Relaxed surfaces of YAsFe5 (P4/nmm)

Miller indices refer to the conventional cell with roughly a = 4.1 Å, c = 12.3 Å. A slab's termination, or an adsorbate's site, needn't be the most stable one. Unless it was free, the lattice is the bulk crystal's, which may come from another functional.

A (001) slab (2 As, 10 Fe and 2 Y atoms, net moment 25 μB), relaxed in r2SCAN:
14
Lattice="3.9885 0 0 0 3.9885 0 0 0 25.954" pbc="T T F"
Y 2.991 2.991 7.931
As 0.997 0.997 8.457
Fe 2.991 0.997 10.09
Fe 0.997 2.991 10.09
Fe 0.997 0.997 11.539
Fe 2.991 2.991 11.505
Fe 2.991 0.997 12.977
Fe 0.997 2.991 12.977
Fe 0.997 0.997 14.449
Fe 2.991 2.991 14.415
Fe 2.991 0.997 15.864
Fe 0.997 2.991 15.864
As 2.991 2.991 17.497
Y 0.997 0.997 18.023
